Relaxed surfaces of GeO2 (C2/m)

Miller indices refer to the conventional cell with roughly a = 22.4 Å, b = 2.9 Å, c = 4.4 Å, beta = 92.4°. A slab's termination, or an adsorbate's site, needn't be the most stable one. Unless it was free, the lattice is the bulk crystal's, which may come from another functional.

A (100) slab (5 Ge and 10 O atoms), relaxed in r2SCAN:
15
Lattice="2.8686 0 0 0 4.4538 0 0 0 24.4794" pbc="T T F"
O 0 3.576 6.882
Ge 1.434 4.095 7.854
O 0 0.721 8.633
O 1.434 2.866 9.219
Ge 0 1.948 10.041
O 1.434 1.094 10.894
O 0 3.319 11.388
Ge 1.434 4.179 12.24
O 0 0.586 13.092
O 1.434 2.81 13.586
Ge 0 1.957 14.439
O 1.434 1.038 15.26
O 0 3.183 15.846
Ge 1.434 4.263 16.625
O 0 0.328 17.597

A (001) slab (15 Ge and 30 O atoms), relaxed in r2SCAN with the first 15 atoms held:
45
Lattice="2.8686 0 0 1.4343 11.2415 0 0 0 26.8745" pbc="T T F"
O 1.434 5.485 11.402
O 1.434 1.06 11.494
O 2.869 7.895 11.557
Ge 2.869 4.584 12.239
Ge 2.869 0.218 12.364
Ge 1.434 7.093 12.49
O 1.434 3.782 13.172
O 2.869 10.617 13.235
O 2.869 6.191 13.326
O 2.869 1.582 13.709
O 1.434 8.445 13.798
Ge 1.434 2.467 14.535
Ge 2.869 9.319 14.647
O 2.869 3.34 15.383
O 1.434 10.204 15.472
O 1.434 4.945 6.702
O 1.434 0.726 6.96
O 2.869 7.831 6.989
Ge 2.869 4.511 7.76
Ge 2.869 0.195 7.932
Ge 1.434 7.194 7.872
O 1.434 3.57 8.653
O 2.869 6.065 8.678
O 2.869 10.408 8.746
O 2.869 1.45 9.288
O 1.434 8.283 9.374
Ge 1.434 2.358 10.094
Ge 2.869 9.201 10.183
O 2.869 3.243 10.918
O 1.434 10.095 11.019
O 1.434 5.608 15.84
O 1.434 1.169 15.927
O 2.869 8.013 16.038
Ge 2.869 4.716 16.663
Ge 2.869 0.345 16.804
Ge 1.434 7.208 16.979
O 1.434 3.904 17.611
O 2.869 10.687 17.644
O 2.869 6.26 17.786
O 2.869 1.598 18.178
O 1.434 8.445 18.355
Ge 1.434 2.676 18.977
Ge 2.869 9.553 19.083
O 2.869 3.171 19.952
O 1.434 10.113 20.035
